Relaxed crystal structures

Cs2Al2As2O7 (P-3m1), relaxed in r2SCAN:
{"group": "P-3m1", "cell": {"a": 5.617, "c": 7.983}, "sites": [["Cs", "2d", "1/3", "2/3", 0.8978], ["Al", "2c", 0, 0, 0.2181], ["As", "2d", "1/3", "2/3", 0.3847], ["O", "1a", 0, 0, 0], ["O", "6i", 0.175, 0.35, 0.275]]}

K2Al2As2O7 (P-3m1), relaxed in r2SCAN:
{"group": "P-3m1", "cell": {"a": 5.532, "c": 7.875}, "sites": [["K", "2d", "1/3", "2/3", 0.8808], ["Al", "2c", 0, 0, 0.2175], ["As", "2d", "1/3", "2/3", 0.3868], ["O", "1a", 0, 0, 0], ["O", "6i", 0.176, 0.352, 0.2725]]}

LiAsO2 (P21/c), relaxed in r2SCAN:
{"group": "P2_1/c", "cell": {"a": 8.582, "b": 5.136, "c": 4.833, "beta": 86.24}, "sites": [["Li", "4e", -0.0003, 0.2492, 0.002], ["As", "4e", 0.3029, 0.4626, 0.235], ["O", "4e", 0.1001, 0.5063, 0.2353], ["O", "4e", 0.3079, 0.3659, 0.595]]}

LiAsO2 (C2/c), relaxed in r2SCAN:
{"group": "C2/c", "cell": {"a": 17.705, "b": 5.134, "c": 4.83, "beta": 105.36}, "sites": [["Li", "8f", 0.2497, 0.4992, 0.0013], ["As", "8f", 0.4022, 0.7145, 0.4157], ["O", "8f", 0.3002, 0.7544, 0.296], ["O", "8f", 0.4062, 0.6141, 0.7794]]}

K4As2O7 (C2/m), relaxed in PBE:
{"group": "C2/m", "cell": {"a": 13.137, "b": 6.058, "c": 7.835, "beta": 127.35}, "sites": [["K", "4i", 0.2913, 0, 0.8771], ["K", "4i", 0.3673, 0, 0.464], ["As", "4i", 1.0037, 0, 0.2341], ["O", "2a", 0, 0, 0], ["O", "4i", 0.1608, 0, 0.4459], ["O", "8j", 0.9255, 0.2327, 0.2141]]}

KAsO2 (Pbcm), relaxed in r2SCAN:
{"group": "Pbcm", "cell": {"a": 7.189, "b": 7.434, "c": 5.393}, "sites": [["K", "4d", 0.1351, 0.9053, 0.25], ["As", "4d", 0.3535, 0.3755, 0.25], ["O", "4d", 0.2133, 0.5577, 0.25], ["O", "4c", 0.235, 0.25, 0]]}

K4As2O7 (Cm), relaxed in PBE:
{"group": "Cm", "cell": {"a": 11.486, "b": 6.212, "c": 8.594, "beta": 64.8}, "sites": [["K", "2a", 0.362, 0, 0], ["K", "2a", 0.4838, 0, 0.5391], ["K", "2a", 0.7539, 0, 0.7108], ["K", "2a", 0.2114, 0, 0.4502], ["As", "2a", 0.9687, 0, 0.2721], ["As", "2a", 0.0674, 0, 0.8463], ["O", "2a", 0.9508, 0, 0.0697], ["O", "2a", 0.1262, 0, 0.2245], ["O", "2a", 0.2243, 0, 0.8111], ["O", "4b", 0.8899, 0.2216, 0.3801], ["O", "4b", 0.0331, 0.2267, 0.7624]]}

Cs4As2O7 (Cm), relaxed in PBE:
{"group": "Cm", "cell": {"a": 12.254, "b": 6.621, "c": 8.846, "beta": 70.09}, "sites": [["Cs", "2a", 0.365, 0, 0.005], ["Cs", "2a", 0.5485, 0, 0.4467], ["Cs", "2a", 0.784, 0, 0.7262], ["Cs", "2a", 0.2224, 0, 0.4568], ["As", "2a", 0.9694, 0, 0.246], ["As", "2a", 0.055, 0, 0.8412], ["O", "2a", 0.9529, 0, 0.0476], ["O", "2a", 0.111, 0, 0.226], ["O", "2a", 0.1964, 0, 0.8266], ["O", "4b", 0.8983, 0.211, 0.3372], ["O", "4b", 0.019, 0.2114, 0.7586]]}

LiAsO2 (Pca21), relaxed in r2SCAN:
{"group": "Pca2_1", "cell": {"a": 5.141, "b": 8.818, "c": 4.831}, "sites": [["Li", "4a", 0.2491, -0.0001, 0], ["As", "4a", 0.4626, 0.294, 0.2706], ["O", "4a", 0.5068, 0.0971, 0.247], ["O", "4a", 0.3655, 0.2984, 0.6313]]}

LiAsO2 (P2/c), relaxed in r2SCAN:
{"group": "P2/c", "cell": {"a": 8.54, "b": 5.132, "c": 4.83, "beta": 89.6}, "sites": [["Li", "2e", 0, 0.0021, 0.25], ["Li", "2e", 0, 0.5003, 0.25], ["As", "4g", 0.3045, 0.2146, 0.0138], ["O", "4g", 0.1004, 0.2534, 0.9961], ["O", "4g", 0.3131, 0.1141, 0.3734]]}

K4As2O7 (P1), relaxed in PBE:
{"group": "P1", "cell": {"a": 6.058, "b": 6.113, "c": 7.286, "alpha": 100.57, "beta": 101.04, "gamma": 63.97}, "sites": [["K", "1a", 0.49, 0.51, 0], ["K", "1a", 0.4743, 0.4924, 0.4865], ["K", "1a", 0.798, 0.8353, 0.3039], ["K", "1a", 0.1496, 0.2133, 0.7164], ["As", "1a", 0.1214, 0.1364, 0.204], ["As", "1a", 0.8614, 0.8855, 0.8095], ["O", "1a", 0.9264, 0.1171, 0.9818], ["O", "1a", 0.3224, 0.2354, 0.1574], ["O", "1a", 0.7786, 0.7117, 0.9111], ["O", "1a", 0.9084, 0.3414, 0.3437], ["O", "1a", 0.2608, 0.8536, 0.2761], ["O", "1a", 0.6333, 0.0798, 0.6655], ["O", "1a", 0.1266, 0.7207, 0.7102]]}
